Relaxed structures: Na2BaSiSe4

In Na2BaSiSe4, every Se atom was replaced by S or Te. Each began in the structure of Na2BaSiSe4, and the atoms and the lattice relaxed within its symmetry.

Na2BaSiSe4 (I-42m), relaxed in mBEEF (VASP):
{"group": "I-42m", "cell": {"a": 7.418, "c": 8.281}, "sites": [["Ba", "2a", 0, 0, 0], ["Na", "4d", 0, 0.5, 0.25], ["Se", "8i", 0.1788, 0.1788, 0.345], ["Si", "2b", 0, 0, 0.5]]}

Na2BaSiSe4 (I-42m), relaxed in SCAN (VASP):
{"group": "I-42m", "cell": {"a": 7.399, "c": 8.147}, "sites": [["Ba", "2a", 0, 0, 0], ["Na", "4d", 0, 0.5, 0.25], ["Se", "8i", 0.1809, 0.1809, 0.344], ["Si", "2b", 0, 0, 0.5]]}

Na2BaSiSe4 (I-42m), relaxed in vdW-DF-C09 (SIESTA):
{"group": "I-42m", "cell": {"a": 7.42, "c": 7.982}, "sites": [["Ba", "2a", 0, 0, 0], ["Na", "4d", 0, 0.5, 0.25], ["Se", "8i", 0.1844, 0.1844, 0.3407], ["Si", "2b", 0, 0, 0.5]]}

Na2BaSiS4 (I-42m), relaxed in PBEsol (our DFT code):
{"group": "I-42m", "cell": {"a": 7.044, "c": 7.735}, "sites": [["Ba", "2a", 0, 0, 0], ["Na", "4d", 0, 0.5, 0.25], ["S", "8i", 0.1783, 0.1783, 0.346], ["Si", "2b", 0, 0, 0.5]]}

Na2BaSiS4 (I-42m), relaxed in mBEEF (VASP):
{"group": "I-42m", "cell": {"a": 7.044, "c": 8.033}, "sites": [["Ba", "2a", 0, 0, 0], ["Na", "4d", 0, 0.5, 0.25], ["S", "8i", 0.1758, 0.1758, 0.3503], ["Si", "2b", 0, 0, 0.5]]}

Na2BaSiS4 (I-42m), relaxed in SCAN (VASP):
{"group": "I-42m", "cell": {"a": 7.026, "c": 7.894}, "sites": [["Ba", "2a", 0, 0, 0], ["Na", "4d", 0, 0.5, 0.25], ["S", "8i", 0.1781, 0.1781, 0.3495], ["Si", "2b", 0, 0, 0.5]]}

Na2BaSiS4 (I-42m), relaxed in vdW-DF-C09 (SIESTA):
{"group": "I-42m", "cell": {"a": 7.067, "c": 7.72}, "sites": [["Ba", "2a", 0, 0, 0], ["Na", "4d", 0, 0.5, 0.25], ["S", "8i", 0.1812, 0.1812, 0.3456], ["Si", "2b", 0, 0, 0.5]]}

Na2BaSiTe4 (I-42m), relaxed in PBEsol (our DFT code):
{"group": "I-42m", "cell": {"a": 8.017, "c": 8.415}, "sites": [["Ba", "2a", 0, 0, 0], ["Na", "4d", 0, 0.5, 0.25], ["Si", "2b", 0, 0, 0.5], ["Te", "8i", 0.1855, 0.1855, 0.3354]]}

Na2BaSiTe4 (I-42m), relaxed in mBEEF (VASP):
{"group": "I-42m", "cell": {"a": 8.048, "c": 8.887}, "sites": [["Ba", "2a", 0, 0, 0], ["Na", "4d", 0, 0.5, 0.25], ["Si", "2b", 0, 0, 0.5], ["Te", "8i", 0.1815, 0.1815, 0.3396]]}

Na2BaSiTe4 (I-42m), relaxed in SCAN (VASP):
{"group": "I-42m", "cell": {"a": 8.033, "c": 8.657}, "sites": [["Ba", "2a", 0, 0, 0], ["Na", "4d", 0, 0.5, 0.25], ["Si", "2b", 0, 0, 0.5], ["Te", "8i", 0.1845, 0.1845, 0.3383]]}

Na2BaSiTe4 (I-42m), relaxed in vdW-DF-C09 (SIESTA):
{"group": "I-42m", "cell": {"a": 8.035, "c": 8.39}, "sites": [["Ba", "2a", 0, 0, 0], ["Na", "4d", 0, 0.5, 0.25], ["Si", "2b", 0, 0, 0.5], ["Te", "8i", 0.1884, 0.1884, 0.3344]]}

Na2BaSiTe4 (I-42m), held on the lattice of Na2BaSiSe4, relaxed in r2SCAN (our DFT code):
{"group": "I-42m", "cell": {"a": 7.427, "c": 8.161}, "sites": [["Ba", "2a", 0, 0, 0], ["Na", "4d", 0, 0.5, 0.25], ["Si", "2b", 0, 0, 0.5], ["Te", "8i", 0.1978, 0.1978, 0.3407]]}

Na2BaSiTe4 (I-42m), held on the lattice of Na2BaSiSe4, relaxed in PBEsol (our DFT code):
{"group": "I-42m", "cell": {"a": 7.407, "c": 7.976}, "sites": [["Ba", "2a", 0, 0, 0], ["Na", "4d", 0, 0.5, 0.25], ["Si", "2b", 0, 0, 0.5], ["Te", "8i", 0.1997, 0.1997, 0.339]]}

Na2BaSiTe4 (I-42m), held on the lattice of Na2BaSiSe4, relaxed in mBEEF (VASP):
{"group": "I-42m", "cell": {"a": 7.419, "c": 8.279}, "sites": [["Ba", "2a", 0, 0, 0], ["Na", "4d", 0, 0.5, 0.25], ["Si", "2b", 0, 0, 0.5], ["Te", "8i", 0.1958, 0.1958, 0.3411]]}

Na2BaSiTe4 (I-42m), held on the lattice of Na2BaSiSe4, relaxed in SCAN (VASP):
{"group": "I-42m", "cell": {"a": 7.399, "c": 8.147}, "sites": [["Ba", "2a", 0, 0, 0], ["Na", "4d", 0, 0.5, 0.25], ["Si", "2b", 0, 0, 0.5], ["Te", "8i", 0.1983, 0.1983, 0.3408]]}

Na2BaSiTe4 (I-42m), held on the lattice of Na2BaSiSe4, relaxed in vdW-DF-C09 (SIESTA):
{"group": "I-42m", "cell": {"a": 7.42, "c": 7.982}, "sites": [["Ba", "2a", 0, 0, 0], ["Na", "4d", 0, 0.5, 0.25], ["Si", "2b", 0, 0, 0.5], ["Te", "8i", 0.2011, 0.2011, 0.3377]]}
